Relaxed surfaces of Ca2InPN4 (P21)

Miller indices refer to the conventional cell with roughly a = 6.4 Å, b = 5.4 Å, c = 6.6 Å, beta = 97.0°. A slab's termination, or an adsorbate's site, needn't be the most stable one. Unless it was free, the lattice is the bulk crystal's, which may come from another functional.

A (101) slab (12 Ca, 6 In, 24 N and 6 P atoms), relaxed in r2SCAN:
48
Lattice="5.4184 0 0 0 10.0027 0 0 0 26.4662" pbc="T T F"
Ca 2.703 6.451 7.368
N 4.972 5.946 7.779
N 2.1 8.562 7.975
In 0.091 7.979 8.162
Ca 0.069 1.542 8.671
N 4.417 9.572 8.86
P 2.772 9.537 9.128
N 2.295 1.121 9.19
N 1.805 5.584 9.233
P 0.152 5.433 9.276
Ca 2.722 3.523 9.497
N 5.174 3.81 9.477
N 5.03 6.526 10.442
N 2.528 8.869 10.707
In 2.822 6.691 10.753
Ca 5.328 8.97 11.007
Ca 2.692 1.161 11.572
In 0.135 3.198 11.579
N 2.25 3.53 11.769
N 5.119 1.087 11.949
N 4.498 4.38 12.895
N 2.468 6.101 12.931
Ca 5.398 6.414 12.916
P 2.876 4.416 12.989
P 0.167 0.568 13.477
Ca 2.689 8.572 13.55
N 5.177 8.885 13.536
N 1.789 0.603 13.571
N 2.41 3.896 14.518
N 4.959 1.453 14.697
In 2.844 1.785 14.887
Ca 5.402 3.822 14.894
Ca 2.619 6.017 15.46
In 0.113 8.295 15.714
N 5.237 6.117 15.76
N 2.321 8.46 16.024
N 2.465 1.173 16.99
Ca 0.013 1.461 16.969
N 4.515 9.402 17.233
P 2.861 9.553 17.19
N 5.004 3.862 17.276
P 0.063 5.449 17.338
N 1.708 5.414 17.606
Ca 2.778 3.441 17.796
In 2.801 7.007 18.304
N 4.81 6.424 18.491
N 2.263 9.04 18.687
Ca 5.413 8.535 19.098
